Relaxed surfaces of PrSiRu (P4/nmm)

Miller indices refer to the conventional cell with roughly a = 4.2 Å, c = 6.9 Å. A slab's termination, or an adsorbate's site, needn't be the most stable one. Unless it was free, the lattice is the bulk crystal's, which may come from another functional.

A (001) slab (4 Pr, 4 Ru and 4 Si atoms), relaxed in PBEsol:
12
Lattice="4.1827 0 0 0 4.1827 0 0 0 27.0365" pbc="T T F"
Pr 3.137 3.137 7.851
Si 1.046 1.046 8.853
Ru 3.137 1.046 10.04
Ru 1.046 3.137 10.04
Si 3.137 3.137 11.238
Pr 1.046 1.046 12.319
Pr 3.137 3.137 14.718
Si 1.046 1.046 15.798
Ru 3.137 1.046 16.997
Ru 1.046 3.137 16.997
Si 3.137 3.137 18.184
Pr 1.046 1.046 19.185

A (100) slab (8 Pr, 8 Ru and 8 Si atoms), relaxed in PBEsol:
24
Lattice="4.1827 0 0 0 6.976 0 0 0 30.1994" pbc="T T F"
Pr 3.137 5.006 7.646
Si 3.137 1.141 7.809
Ru 1.046 0.004 7.88
Pr 1.046 2.27 9.844
Si 1.046 5.714 9.901
Ru 3.137 6.913 9.909
Si 3.137 1.193 11.959
Pr 3.137 4.683 11.988
Ru 1.046 6.963 11.957
Pr 1.046 2.241 14.044
Si 1.046 5.782 14.055
Ru 3.137 6.975 14.051
Ru 1.046 0.001 16.148
Si 3.137 1.194 16.144
Pr 3.137 4.735 16.155
Ru 3.137 0.013 18.242
Pr 1.046 2.293 18.212
Si 1.046 5.783 18.24
Ru 1.046 0.063 20.29
Si 3.137 1.262 20.299
Pr 3.137 4.706 20.356
Ru 3.137 6.972 22.319
Si 1.046 5.835 22.39
Pr 1.046 1.97 22.553

A (110) slab (20 Pr, 20 Ru and 20 Si atoms), relaxed in PBEsol:
60
Lattice="5.9152 0 0 0 13.952 0 0 0 30.348" pbc="T T F"
Ru 1.479 0 8.035
Ru 4.436 0 8.035
Pr 0 2.147 9.139
Pr 2.958 11.805 9.139
Pr 2.958 4.829 9.243
Pr 0 9.123 9.243
Si 2.958 1.253 9.365
Si 0 5.619 9.396
Si 2.958 8.333 9.396
Si 0 12.699 9.365
Ru 1.479 6.976 10.642
Ru 4.436 6.976 10.642
Ru 1.479 0 10.811
Ru 4.436 0 10.811
Si 2.958 5.747 12.163
Si 0 8.205 12.163
Si 0 1.202 12.273
Pr 2.958 2.248 12.279
Pr 0 4.642 12.263
Pr 2.958 9.31 12.263
Pr 0 11.704 12.279
Si 2.958 12.75 12.273
Ru 1.479 6.976 13.598
Ru 4.436 6.976 13.598
Ru 1.479 0 13.762
Ru 4.436 0 13.762
Pr 2.958 4.733 15.131
Si 0 5.798 15.102
Si 2.958 8.154 15.102
Pr 0 9.219 15.131
Si 2.958 1.178 15.246
Pr 0 2.243 15.217
Pr 2.958 11.709 15.217
Si 0 12.774 15.246
Ru 1.479 6.976 16.586
Ru 4.436 6.976 16.586
Ru 1.479 0 16.75
Ru 4.436 0 16.75
Pr 2.958 2.334 18.085
Pr 0 4.728 18.069
Si 2.958 5.774 18.075
Si 0 8.178 18.075
Pr 2.958 9.224 18.069
Pr 0 11.618 18.085
Si 0 1.229 18.185
Si 2.958 12.723 18.185
Ru 1.479 6.976 19.537
Ru 4.436 6.976 19.537
Ru 1.479 0 19.706
Ru 4.436 0 19.706
Si 2.958 1.357 20.952
Si 0 5.723 20.983
Si 2.958 8.229 20.983
Si 0 12.595 20.952
Pr 0 2.147 21.105
Pr 2.958 11.805 21.105
Pr 2.958 4.829 21.209
Pr 0 9.123 21.209
Ru 1.479 6.976 22.313
Ru 4.436 6.976 22.313

A (103) slab (12 Pr, 12 Ru and 12 Si atoms), relaxed in PBEsol:
36
Lattice="4.1827 0 0 0 14.3568 0 0 0 28.8223" pbc="T T F"
Si 3.137 0.285 8.058
Pr 1.046 12.312 8.1
Ru 1.046 0.642 9.13
Si 3.137 10.816 9.914
Pr 1.046 8.505 10.015
Ru 3.137 13.241 10.077
Pr 3.137 1.939 10.506
Ru 1.046 11.353 10.962
Si 1.046 13.743 11.122
Pr 1.046 4.841 11.949
Si 3.137 7.15 11.902
Ru 3.137 9.534 11.954
Ru 1.046 7.698 12.945
Si 1.046 10.08 13.018
Pr 3.137 12.424 12.974
Pr 1.046 1.187 13.802
Si 3.137 3.48 13.823
Ru 3.137 5.869 13.923
Ru 1.046 4.034 14.9
Si 1.046 6.423 15
Pr 3.137 8.716 15.021
Pr 1.046 11.835 15.849
Si 3.137 14.18 15.804
Ru 3.137 2.205 15.877
Ru 1.046 0.369 16.868
Si 1.046 2.753 16.92
Pr 3.137 5.062 16.873
Si 3.137 10.517 17.701
Ru 3.137 12.907 17.86
Pr 1.046 7.964 18.317
Ru 1.046 11.019 18.746
Pr 3.137 1.398 18.808
Si 1.046 13.444 18.908
Ru 3.137 9.261 19.692
Pr 3.137 11.948 20.722
Si 1.046 9.618 20.764

A (113) slab (12 Pr, 12 Ru and 12 Si atoms), relaxed in PBEsol:
36
Lattice="5.9152 0 0 2.9576 11.2868 0 0 0 26.4099" pbc="T T F"
Pr 5.915 2.25 7.866
Si 2.958 2.504 8.708
Ru 1.552 4.418 8.849
Ru 4.363 4.418 8.849
Si 2.958 6.321 8.826
Pr 5.915 6.807 9.279
Pr 5.915 10.817 9.67
Si 5.915 0.129 10.506
Ru 1.483 1.998 10.516
Ru 4.432 1.998 10.516
Si 5.915 3.918 10.613
Pr 2.958 8.397 11.315
Pr 2.958 4.551 11.396
Si 5.915 9.036 12.237
Ru 4.439 10.933 12.317
Ru 7.391 10.933 12.317
Si 2.958 1.535 12.392
Pr 5.915 2.197 13.202
Pr 5.915 6.088 13.208
Si 2.958 6.75 14.018
Ru 4.434 8.639 14.093
Ru 7.397 8.639 14.093
Si 2.958 10.535 14.173
Pr 2.958 3.734 15.014
Pr 5.915 11.175 15.095
Si 5.915 4.367 15.797
Ru 4.432 6.287 15.894
Ru 7.399 6.287 15.894
Si 5.915 8.156 15.904
Pr 2.958 8.755 16.74
Pr 5.915 1.478 17.131
Si 2.957 1.964 17.584
Ru 1.552 3.867 17.561
Ru 4.363 3.867 17.561
Si 2.958 5.781 17.702
Pr 5.915 6.035 18.544

A (112) slab (10 Pr, 10 Ru and 10 Si atoms), relaxed in PBEsol:
30
Lattice="5.9152 0 0 0 9.1463 0 0 0 25.2968" pbc="T T F"
Pr 2.958 5.075 7.792
Si 0 0.131 7.954
Pr 2.958 0.746 8.323
Ru 1.414 7.415 8.329
Ru 4.501 7.415 8.329
Si 0 5.537 8.606
Pr 0 2.688 9.99
Si 2.958 7.257 10.16
Ru 1.482 5.347 10.444
Ru 4.433 5.347 10.444
Si 2.958 3.465 10.738
Pr 0 8.035 10.797
Pr 2.958 0.746 12.271
Si 0 5.259 12.348
Ru 1.484 3.408 12.648
Ru 4.431 3.408 12.648
Si 0 1.557 12.949
Pr 2.958 6.07 13.025
Pr 0 7.927 14.5
Si 2.958 3.351 14.559
Ru 1.482 1.469 14.853
Ru 4.433 1.469 14.853
Si 2.958 8.705 15.137
Pr 0 4.128 15.307
Si 0 1.279 16.691
Pr 2.958 6.07 16.974
Ru 1.414 8.547 16.967
Ru 4.501 8.547 16.967
Si 0 6.685 17.343
Pr 2.958 1.741 17.504

A (102) slab (10 Pr, 10 Ru and 10 Si atoms), relaxed in PBEsol:
30
Lattice="4.1827 0 0 0 10.8924 0 0 0 29.446" pbc="T T F"
Si 3.137 1.603 8.01
Pr 1.046 10.21 8.463
Ru 1.046 2.147 8.999
Ru 3.137 0.591 10.246
Pr 3.137 3.647 10.153
Si 3.137 9.08 10.531
Pr 1.046 6.816 11.023
Si 1.046 1.278 11.192
Ru 1.046 9.788 11.461
Ru 3.137 8.159 12.759
Si 3.137 5.795 13.131
Pr 3.137 0.29 13.249
Pr 1.046 3.52 13.538
Si 1.046 8.892 13.714
Ru 1.046 6.536 14.076
Ru 3.137 4.911 15.37
Si 3.137 2.555 15.732
Pr 3.137 7.926 15.908
Pr 1.046 0.264 16.197
Si 1.046 5.651 16.315
Ru 1.046 3.287 16.687
Ru 3.137 1.658 17.985
Si 3.137 10.168 18.254
Pr 3.137 4.63 18.423
Si 1.046 2.367 18.915
Ru 1.046 10.856 19.2
Pr 1.046 7.799 19.293
Ru 3.137 9.3 20.447
Pr 3.137 1.236 20.983
Si 1.046 9.844 21.436

A (201) slab (12 Pr, 12 Ru and 12 Si atoms), relaxed in PBEsol:
36
Lattice="4.1827 0 0 0 14.5655 0 0 0 26.8686" pbc="T T F"
Pr 1.046 5.124 7.7
Si 3.137 13.034 8.115
Ru 1.046 14.003 8.63
Ru 3.137 6.708 8.677
Pr 3.137 1.358 8.882
Si 1.046 7.822 8.983
Pr 1.046 11.132 9.623
Si 3.137 4.757 10.095
Ru 1.046 5.885 10.506
Ru 3.137 13.288 10.512
Si 1.046 14.382 10.948
Pr 3.137 8.054 11.234
Pr 1.046 3.037 11.674
Si 3.137 11.404 12.02
Ru 1.046 12.512 12.449
Ru 3.137 5.223 12.45
Si 1.046 6.352 12.868
Pr 3.137 0.066 13.215
Pr 1.046 9.695 13.653
Si 3.137 3.409 14
Ru 1.046 4.538 14.419
Ru 3.137 11.815 14.419
Si 1.046 12.922 14.848
Pr 3.137 6.724 15.194
Pr 1.046 1.707 15.635
Si 3.137 9.944 15.921
Ru 3.137 3.876 16.363
Ru 1.046 11.038 16.357
Si 1.046 5.004 16.773
Pr 3.137 13.194 17.245
Si 3.137 1.939 17.885
Pr 1.046 8.403 17.987
Ru 1.046 3.053 18.191
Ru 3.137 10.324 18.239
Si 1.046 11.293 18.753
Pr 3.137 4.637 19.169

A (302) slab (16 Pr, 16 Ru and 16 Si atoms), relaxed in PBEsol with the first 18 atoms held:
48
Lattice="4.1827 0 0 0 22.538 0 0 0 26.1548" pbc="T T F"
Ru 3.137 19.045 11.459
Pr 3.137 13.881 11.647
Si 3.137 2.654 11.664
Pr 1.046 8.925 11.919
Si 1.046 20.152 11.902
Ru 1.046 3.761 12.106
Ru 3.137 11.015 12.754
Pr 3.137 5.85 12.942
Si 3.137 17.162 12.959
Pr 1.046 0.895 13.213
Si 1.046 12.122 13.196
Ru 1.046 18.269 13.401
Ru 3.137 2.985 14.048
Pr 3.137 20.358 14.236
Si 3.137 9.131 14.253
Si 1.046 4.092 14.491
Pr 1.046 15.403 14.508
Ru 1.046 10.239 14.696
Si 3.137 4.593 7.781
Pr 1.046 11.171 7.952
Ru 1.046 5.505 8.378
Pr 3.137 7.401 8.943
Ru 3.137 12.663 9.032
Si 3.137 18.91 9.06
Pr 1.046 2.689 9.253
Si 1.046 13.768 9.396
Ru 1.046 19.864 9.578
Ru 3.137 4.625 10.211
Pr 3.137 21.777 10.202
Si 3.137 10.658 10.356
Pr 1.046 16.974 10.499
Si 1.046 5.743 10.724
Ru 1.046 11.746 10.823
Ru 3.137 17.538 15.332
Si 3.137 1.003 15.431
Pr 3.137 12.31 15.656
Si 1.046 18.626 15.799
Ru 1.046 2.121 15.943
Pr 1.046 7.506 15.953
Ru 3.137 9.42 16.577
Si 3.137 15.516 16.759
Pr 3.137 4.057 16.902
Si 1.046 10.373 17.095
Ru 1.046 16.62 17.122
Pr 1.046 21.882 17.212
Ru 3.137 1.241 17.776
Pr 3.137 18.113 18.203
Si 1.046 2.152 18.373

A (301) slab (16 Pr, 16 Ru and 16 Si atoms), relaxed in PBEsol:
48
Lattice="4.1827 0 0 0 21.3419 0 0 0 26.2813" pbc="T T F"
Si 3.137 5.639 7.801
Pr 1.046 19.018 7.917
Ru 1.046 6.641 8.209
Pr 3.137 8.601 8.401
Ru 3.137 20.645 8.801
Si 1.046 0.441 9.029
Si 3.137 12.006 9.325
Pr 1.046 3.851 9.443
Pr 3.137 15.008 9.487
Ru 1.046 13.137 9.659
Ru 3.137 6.09 10.156
Si 3.137 18.781 10.335
Si 1.046 7.234 10.49
Ru 1.046 19.925 10.66
Pr 1.046 10.547 11.077
Pr 3.137 0.852 11.239
Ru 3.137 12.845 11.636
Si 3.137 4.326 11.799
Si 1.046 13.949 11.901
Ru 1.046 5.473 12.131
Pr 1.046 17.183 12.058
Ru 3.137 19.442 12.646
Pr 3.137 7.653 12.741
Si 1.046 20.599 12.962
Si 3.137 11.146 13.32
Pr 1.046 2.75 13.54
Ru 1.046 12.302 13.636
Ru 3.137 4.93 14.15
Pr 3.137 14.561 14.223
Si 3.137 17.795 14.38
Si 1.046 6.076 14.483
Ru 1.046 18.9 14.646
Pr 1.046 9.551 15.043
Pr 3.137 21.197 15.204
Ru 3.137 11.819 15.621
Si 3.137 3.169 15.791
Si 1.046 12.964 15.946
Ru 1.046 4.312 16.125
Ru 3.137 18.607 16.622
Pr 3.137 6.552 16.838
Pr 1.046 16.736 16.794
Si 1.046 19.738 16.956
Si 3.137 9.961 17.253
Ru 1.046 11.099 17.481
Pr 1.046 1.801 17.88
Ru 3.137 3.762 18.072
Pr 3.137 12.726 18.364
Si 1.046 4.764 18.48
